Relaxed point defects in AgNb3O8 (C2/c)

Each is one defect in a periodic cell, named by the atoms that it adds and removes. Nearby atoms may have rearranged, and its site needn't be the most stable one. Unless it was free, the lattice is the bulk crystal's, which may come from another functional.

Nb in place of one Ag atom (Ag7Nb25O64, charge +3, atomic moments summing to 0.9 μB), loosely relaxed in r2SCAN:
96
Lattice="-0.1716 0 10.3552 9.6396 0 5.1827 0 11.9649 0" pbc="T T T"
O 1.226 2.423 0.673
Nb -0.009 3.989 1.248
Nb 2.422 7.064 1.314
Ag 0.004 10.188 1.287
O 3.796 2.309 2.098
O 3.511 5.269 2.186
O 3.593 11.197 2.163
O 1.55 0.542 2.841
O 1.068 3.929 2.94
O 1.302 6.7 3.026
O 1.154 9.501 3.291
Nb 2.333 10.861 3.826
Ag -0.064 1.804 3.88
Nb 4.791 1.958 3.943
Nb 2.361 4.896 3.944
Ag 4.787 7.815 3.876
Nb -0.063 7.907 3.88
Nb 7.258 10.866 3.921
O 3.562 3.58 4.459
O 8.389 6.745 4.732
O 3.558 0.795 4.759
O 8.518 3.903 4.763
O 3.686 9.909 4.783
O 8.124 0.483 4.927
O 3.275 6.458 4.909
O 6.278 5.488 5.402
O 1.435 11.483 5.395
O 5.921 2.157 5.501
O 1.193 5.112 5.588
O 0.954 7.94 5.565
O 6.016 11.19 5.595
O 1.094 2.373 5.884
O 5.999 8.401 5.899
Nb 2.265 1.056 6.447
Nb 7.128 7.036 6.445
Nb 7.245 1.057 6.493
Ag 4.758 4.188 6.472
Nb 2.385 7.038 6.501
Nb 4.757 10.02 6.473
O 3.512 8.404 7.043
O 8.416 2.374 7.056
O 3.497 11.191 7.345
O 3.59 2.159 7.44
O 8.317 5.112 7.352
O 8.557 7.943 7.379
O 3.23 5.484 7.534
O 8.077 11.483 7.547
O 1.388 0.485 8.016
O 6.235 6.457 8.033
O 5.952 0.794 8.182
O 0.994 3.897 8.18
O 1.125 6.742 8.213
O 5.826 9.908 8.161
O 5.949 3.579 8.485
O 1.072 9.542 8.461
Nb 4.719 1.959 8.997
Nb 7.154 4.894 8.998
Nb 2.253 10.864 9.021
Ag -0.15 1.801 9.059
Nb 2.303 4.941 9.102
Ag 4.729 7.817 9.067
Nb 7.181 10.862 9.117
O 8.357 9.502 9.653
O 3.574 3.697 9.94
O 8.21 6.698 9.914
O 3.521 0.834 9.962
O 8.444 3.925 10.003
O 3.599 9.89 9.969
O 7.958 0.545 10.1
O 3.187 6.477 10.106
O 1.39 11.538 10.591
O 0.931 8.054 10.745
O 5.713 2.314 10.846
O 1.054 5.215 10.776
O 6.004 5.271 10.757
O 5.916 11.196 10.778
O 5.908 8.381 11.064
Nb 2.25 1.112 11.611
Nb 4.67 4.069 11.648
Nb 7.09 7.062 11.624
Nb 4.671 10.011 11.649
Nb 7.09 1.113 11.687
Nb 9.526 3.989 11.696
Ag 9.508 10.19 11.654
O 3.432 8.38 12.234
O 8.284 2.422 12.269
O 8.287 5.215 12.52
O 8.412 8.053 12.551
O 7.948 11.539 12.704
O 6.155 6.478 13.19
O 5.819 0.832 13.337
O 5.74 9.889 13.33
O 5.77 3.693 13.356
Nb 7.036 4.94 14.194
Nb 9.488 7.921 14.239
O 8.268 9.543 14.837
